Relaxed structures: P21/c Pt5Se4(001) on R-3c LaCuO3(10-14)

3 cells of Pt5Se4(001) on 2 of LaCuO3(10-14), with [1-10] along [20-2-1]; the film is strained by −3.8% and −4.8% in the plane and +4.8% along its normal. The learned potential PET-MAD placed the film on the substrate, for up to three pairs of terminations. DFT then relaxed up to 6 Å on each side of the interface, with the rest of the substrate held and the rest of the film rigid, and the same atoms of each slab alone.

The interface (20 Cu, 20 La, 60 O, 45 Pt and 36 Se atoms), relaxed in r2SCAN+rVV10:
181
Lattice="0 7.6867 0 -10.9391 0 0 0 0 43.2" pbc="T T F"
O -9.198 3.692 6.729
O -3.729 3.692 6.729
O -7.213 7.533 6.735
O -1.743 7.533 6.735
La -8.238 1.687 7.749
La -2.769 1.687 7.749
Cu -10.801 3.624 7.678
Cu -5.331 3.624 7.678
Cu -5.606 7.467 7.679
Cu -0.136 7.467 7.679
O -10.725 1.701 7.754
O -5.255 1.701 7.754
La -8.172 5.53 7.752
O -5.677 5.546 7.759
La -2.702 5.53 7.752
O -0.208 5.546 7.759
O -6.902 3.493 8.751
O -1.432 3.493 8.751
O -9.506 7.339 8.756
O -4.037 7.339 8.756
O -9.671 3.834 9.345
O -4.201 3.834 9.345
O -6.735 7.678 9.345
O -1.266 7.678 9.345
O -8.449 1.778 10.413
La -5.472 1.782 10.405
O -2.979 1.778 10.413
La -0.003 1.782 10.405
Cu -8.19 3.7 10.436
Cu -2.72 3.7 10.436
La -10.936 5.625 10.404
O -7.959 5.619 10.411
La -5.466 5.625 10.404
O -2.49 5.619 10.411
Cu -8.22 7.544 10.435
Cu -2.75 7.544 10.435
O -6.703 3.536 11.61
O -1.233 3.536 11.61
O -9.704 7.379 11.61
O -4.234 7.379 11.61
O -6.966 0.062 11.911
O -1.496 0.062 11.911
O -9.443 3.905 11.911
O -3.974 3.905 11.911
O -10.682 1.825 13.133
La -8.204 1.825 13.133
O -5.212 1.825 13.133
La -2.735 1.825 13.133
Cu -5.47 3.746 13.133
Cu 0 3.746 13.133
La -8.204 5.668 13.133
O -5.727 5.668 13.133
La -2.735 5.668 13.133
O -0.257 5.668 13.133
Cu -5.47 7.59 13.133
Cu 0 7.59 13.133
O -7.013 3.586 14.308
O -9.43 7.448 14.301
O -3.958 7.437 14.305
O -1.487 3.596 14.358
O -4.236 3.954 14.622
O -6.685 0.115 14.661
O -1.2 0.105 14.665
O -9.729 3.932 14.653
La -5.488 1.906 15.817
O -2.967 1.874 15.811
Cu -8.21 3.795 15.799
Cu -2.746 3.797 15.84
O -7.958 5.736 15.802
La -5.443 5.751 15.822
Cu -8.188 7.629 15.813
Cu -2.703 7.64 15.809
O -8.415 1.845 15.876
La -10.935 1.885 15.861
O -2.501 5.715 15.858
La -0.007 5.715 15.86
O -6.74 3.715 16.929
O -9.643 7.491 16.969
O -4.141 7.543 16.985
O -1.318 3.626 17.123
O -9.407 3.936 17.335
O -4.036 3.976 17.382
O -6.929 0.084 17.491
O -1.439 0.111 17.486
La -2.854 1.919 18.328
La -8.268 1.873 18.409
O -5.33 1.945 18.427
La -8.098 5.733 18.369
La -2.788 5.843 18.415
O -0.307 5.678 18.532
O -5.569 5.789 18.515
O -10.707 1.902 18.558
Cu -0.014 3.801 18.625
Cu -5.541 3.854 18.561
Cu -10.874 7.612 18.632
Cu -5.401 0.046 18.65
O -7.229 3.76 19.541
O -9.236 7.376 19.637
O -3.741 0.089 19.659
O -2.829 3.842 19.992
Se -10.061 4.108 21.345
Pt -6.41 3.715 21.407
Pt -10.022 6.503 21.412
Pt -2.79 0.882 21.462
Se -6.496 1.311 21.52
Se -2.856 3.238 21.624
Se -6.316 6.122 21.655
Se -2.577 6.233 21.739
Se -10.203 1.176 21.762
Pt -0.994 3.719 23.12
Pt -8.303 3.782 23.177
Pt -4.718 1.113 23.255
Pt -8.317 1.209 23.3
Pt -4.638 3.67 23.252
Pt -4.521 6.228 23.347
Pt -8.112 6.326 23.291
Pt -1.024 1.153 23.392
Pt -0.774 6.284 23.371
Se -10.122 3.574 24.802
Se -6.457 0.953 24.924
Se -2.898 1.328 24.916
Se -6.46 3.922 24.852
Se -2.676 6.047 24.987
Se -9.915 6.548 24.953
Pt -2.735 3.68 25.205
Pt -6.369 6.282 25.248
Pt -10.06 1.226 25.257
Pt -6.391 2.466 27.027
Pt -10.038 5.028 27.027
Pt -2.745 7.591 27.027
Se -0.522 0.676 27.404
Se -8.615 1.664 27.36
Se -4.168 3.238 27.404
Se -1.323 4.226 27.36
Se -7.814 5.8 27.404
Se -4.969 6.788 27.36
Pt -5.79 0.773 28.973
Pt -3.356 1.602 29.009
Pt -0.926 2.438 29.042
Pt -9.437 3.335 28.973
Pt -7.002 4.165 29.009
Pt -4.572 5 29.042
Pt -2.144 5.897 28.973
Pt -10.648 6.727 29.009
Pt -8.219 7.563 29.042
Se -6.191 2.535 30.613
Se -9.838 5.097 30.613
Se -2.545 7.659 30.613
Se -9.037 1.546 30.658
Se -1.744 4.109 30.658
Se -5.391 6.671 30.658
Pt -0.321 0.747 30.991
Pt -3.968 3.309 30.991
Pt -7.614 5.872 30.991
Pt -7.627 2.024 32.754
Pt -0.335 4.587 32.754
Pt -3.981 7.149 32.754
Se -3.96 1.823 33.112
Se -0.29 2.237 33.11
Se -7.606 4.386 33.112
Se -3.936 4.799 33.11
Se -0.313 6.948 33.112
Se -7.583 7.362 33.11
Pt -5.853 2.026 34.676
Pt -2.09 2.018 34.73
Pt -9.499 4.588 34.676
Pt -5.737 4.58 34.73
Pt -9.383 7.142 34.73
Pt -2.206 7.15 34.676
Pt -9.398 2.026 34.752
Pt -2.105 4.589 34.752
Pt -5.752 7.151 34.752
Se -0.319 1.83 36.45
Se -7.582 2.21 36.389
Se -3.966 4.392 36.45
Se -0.29 4.772 36.389
Se -7.612 6.954 36.45
Se -3.936 7.334 36.389
Pt -3.976 2.025 36.497
Pt -7.622 4.587 36.497
Pt -0.329 7.149 36.497

The strained slab of P21/c Pt5Se4(001) alone (45 Pt and 36 Se atoms), relaxed in r2SCAN+rVV10:
81
Lattice="0 7.6867 0 -10.9391 0 0 0 0 28" pbc="T T F"
Se -6.388 1.353 6.53
Se -10.034 3.915 6.53
Se -2.742 6.477 6.53
Se -10.096 0.969 6.612
Pt -2.771 1.155 6.554
Se -2.803 3.531 6.612
Pt -6.418 3.717 6.554
Se -6.449 6.093 6.612
Pt -10.064 6.279 6.554
Pt -8.266 1.149 8.251
Pt -0.889 1.144 8.339
Pt -4.631 1.159 8.302
Pt -8.277 3.721 8.302
Pt -4.535 3.706 8.339
Pt -0.973 3.711 8.251
Pt -8.181 6.269 8.339
Pt -4.62 6.273 8.251
Pt -0.985 6.283 8.302
Se -6.439 0.943 9.907
Se -2.765 1.349 9.918
Se -10.085 3.505 9.907
Se -6.411 3.911 9.918
Se -2.792 6.067 9.907
Se -10.057 6.474 9.918
Pt -10.026 1.151 10.244
Pt -2.733 3.713 10.244
Pt -6.379 6.275 10.244
Pt -6.412 2.434 12.019
Pt -10.058 4.997 12.019
Pt -2.765 7.559 12.019
Se -0.542 0.644 12.396
Se -8.636 1.632 12.352
Se -4.188 3.207 12.396
Se -1.343 4.194 12.352
Se -7.835 5.769 12.396
Se -4.989 6.757 12.352
Pt -5.811 0.741 13.965
Pt -3.376 1.571 14.002
Pt -0.946 2.407 14.035
Pt -9.457 3.303 13.965
Pt -7.022 4.133 14.002
Pt -4.593 4.969 14.035
Pt -2.164 5.865 13.965
Pt -10.669 6.695 14.002
Pt -8.239 7.531 14.035
Se -6.212 2.503 15.605
Se -9.858 5.065 15.605
Se -2.565 7.627 15.605
Se -9.058 1.515 15.651
Se -1.765 4.077 15.651
Se -5.411 6.639 15.651
Pt -0.342 0.716 15.983
Pt -3.988 3.278 15.983
Pt -7.634 5.84 15.983
Pt -7.648 1.993 17.746
Pt -0.355 4.555 17.746
Pt -4.001 7.117 17.746
Se -3.98 1.792 18.104
Se -0.31 2.206 18.102
Se -7.626 4.354 18.104
Se -3.957 4.768 18.102
Se -0.334 6.916 18.104
Se -7.603 7.33 18.102
Pt -9.418 1.995 19.745
Pt -5.873 1.994 19.668
Pt -2.111 1.986 19.723
Pt -5.757 4.548 19.723
Pt -9.52 4.556 19.668
Pt -2.126 4.557 19.745
Pt -9.403 7.11 19.723
Pt -5.772 7.119 19.745
Pt -2.227 7.119 19.668
Se -0.34 1.798 21.442
Se -7.603 2.178 21.381
Se -3.986 4.361 21.442
Se -0.31 4.74 21.381
Se -7.633 6.923 21.442
Se -3.957 7.302 21.381
Pt -3.996 1.993 21.49
Pt -7.642 4.555 21.49
Pt -0.349 7.118 21.49

The interface (20 Cu, 20 La, 60 O, 45 Pt and 36 Se atoms), relaxed in r2SCAN+rVV10:
181
Lattice="0 7.6867 0 -10.9391 0 0 0 0 43.2" pbc="T T F"
O -6.509 3.675 6.713
O -1.04 3.675 6.713
O -6.514 7.635 6.758
O -1.044 7.635 6.758
Cu -8.111 3.725 7.694
Cu -2.642 3.725 7.694
La -5.629 5.649 7.749
La -0.159 5.649 7.749
Cu -8.13 7.594 7.694
Cu -2.661 7.594 7.694
O -8.492 1.822 7.754
La -5.555 1.808 7.816
O -3.022 1.822 7.754
La -0.085 1.808 7.816
O -8.062 5.662 7.814
O -2.592 5.662 7.814
O -9.658 7.429 8.799
O -4.188 7.429 8.799
O -9.56 3.905 8.926
O -4.09 3.905 8.926
O -6.84 3.575 9.25
O -1.37 3.575 9.25
O -6.931 0.065 9.348
O -1.461 0.065 9.348
La -8.213 1.82 10.448
La -2.743 1.82 10.448
La -8.243 5.646 10.376
La -2.773 5.646 10.376
O -5.701 5.677 10.411
O -0.231 5.677 10.411
Cu -10.916 7.599 10.447
Cu -5.447 7.599 10.447
O -10.662 1.839 10.47
O -5.193 1.839 10.47
Cu -5.469 3.753 10.47
Cu 0 3.753 10.47
O -9.438 7.401 11.621
O -3.968 7.401 11.621
O -6.933 3.593 11.751
O -1.464 3.593 11.751
O -6.708 0.11 11.913
O -1.239 0.11 11.913
O -9.7 3.954 11.913
O -4.231 3.954 11.913
O -8.462 1.873 13.136
La -5.47 1.873 13.136
O -2.992 1.873 13.136
La 0 1.873 13.136
Cu -8.204 3.795 13.136
Cu -2.735 3.795 13.136
O -7.947 5.716 13.136
La -5.47 5.716 13.136
O -2.478 5.716 13.136
La 0 5.716 13.136
Cu -8.204 7.638 13.136
Cu -2.735 7.638 13.136
O -1.283 3.649 14.34
O -6.743 3.666 14.336
O -6.941 0.107 14.528
O -1.45 0.128 14.511
O -9.653 7.417 14.466
O -4.157 7.446 14.499
O -3.974 4.029 14.67
O -9.454 4.053 14.66
La -2.739 1.911 15.74
Cu -0.017 0.004 15.84
O -10.647 1.909 15.756
La -8.19 1.916 15.821
O -5.231 1.899 15.774
Cu -10.932 3.808 15.824
Cu -5.436 3.813 15.829
La -2.718 5.784 15.826
O -0.263 5.743 15.911
La -8.228 5.788 15.877
Cu -5.45 7.685 15.861
O -5.622 5.753 15.953
O -1.458 3.573 16.973
O -6.87 3.66 16.985
O -1.393 0.276 17.108
O -6.763 0.163 17.169
O -9.565 7.6 17.309
O -9.64 3.924 17.461
O -4.103 0.093 17.58
O -4.192 3.769 17.607
La -5.572 1.947 18.436
La -10.914 1.952 18.407
O -2.638 5.749 18.352
La -0.142 5.731 18.42
O -8.069 5.774 18.432
La -5.495 5.763 18.366
O -8.37 1.923 18.61
Cu -8.159 3.874 18.618
Cu -8.213 7.669 18.634
Cu -2.664 3.815 18.691
Cu -2.624 0.02 18.753
O -3.072 1.957 19.351
O -1.024 3.828 19.55
O -6.47 3.941 19.58
O -0.885 7.67 19.666
O -6.623 7.604 19.9
Pt -3.313 2.134 21.445
Pt -10.668 7.386 21.403
Se -3.321 4.524 21.543
Pt -6.964 4.583 21.475
Se -6.922 6.952 21.553
Se -3.314 7.433 21.627
Se -10.608 2.092 21.691
Se -10.446 4.963 21.661
Se -6.971 2.221 21.841
Pt -1.396 4.756 23.23
Pt -8.851 7.316 23.179
Pt -5.08 4.694 23.306
Pt -5.095 7.274 23.285
Pt -1.561 7.315 23.31
Pt -5.132 2.148 23.398
Pt -8.785 2.189 23.433
Pt -1.517 2.183 23.353
Pt -8.724 4.782 23.396
Se -3.243 4.919 24.886
Se -10.608 7.13 24.864
Se -6.977 7.483 24.921
Se -3.306 1.954 24.977
Se -10.651 2.417 25.007
Se -6.894 4.519 24.978
Pt -6.954 2.155 25.317
Pt -10.627 4.784 25.263
Pt -3.325 7.271 25.265
Pt -10.596 0.892 27.057
Pt -3.303 3.455 27.057
Pt -6.949 6.017 27.057
Se -1.88 0.12 27.434
Se -8.372 1.695 27.39
Se -5.526 2.682 27.434
Se -1.079 4.257 27.39
Se -9.172 5.245 27.434
Se -4.725 6.819 27.39
Pt -7.55 0.024 29.003
Pt -2.692 1.756 29.039
Pt -0.258 2.586 29.003
Pt -6.339 4.318 29.039
Pt -3.904 5.148 29.003
Pt -9.985 6.88 29.039
Pt -5.122 0.92 29.072
Pt -8.768 3.482 29.072
Pt -1.476 6.045 29.072
Se -10.796 0.824 30.642
Se -3.503 3.386 30.642
Se -7.149 5.948 30.642
Se -7.95 1.812 30.688
Se -0.657 4.374 30.688
Se -4.303 6.936 30.688
Pt -2.08 0.049 31.02
Pt -5.727 2.611 31.02
Pt -9.373 5.174 31.02
Pt -9.36 1.334 32.784
Pt -2.067 3.896 32.784
Pt -5.713 6.458 32.784
Se -5.758 1.121 33.14
Se -2.088 1.535 33.141
Se -9.404 3.683 33.14
Se -5.735 4.097 33.141
Se -2.111 6.246 33.14
Se -9.381 6.659 33.141
Pt -0.195 1.333 34.706
Pt -3.841 3.895 34.706
Pt -7.488 6.457 34.706
Pt -7.589 1.332 34.782
Pt -3.958 1.341 34.76
Pt -7.604 3.903 34.76
Pt -0.296 3.894 34.782
Pt -3.942 6.456 34.782
Pt -0.311 6.465 34.76
Se -9.405 1.149 36.419
Se -2.112 3.711 36.419
Se -5.758 6.273 36.419
Pt -2.072 1.334 36.527
Se -5.729 1.528 36.48
Pt -5.719 3.896 36.527
Se -9.375 4.091 36.48
Pt -9.365 6.458 36.527
Se -2.082 6.653 36.48
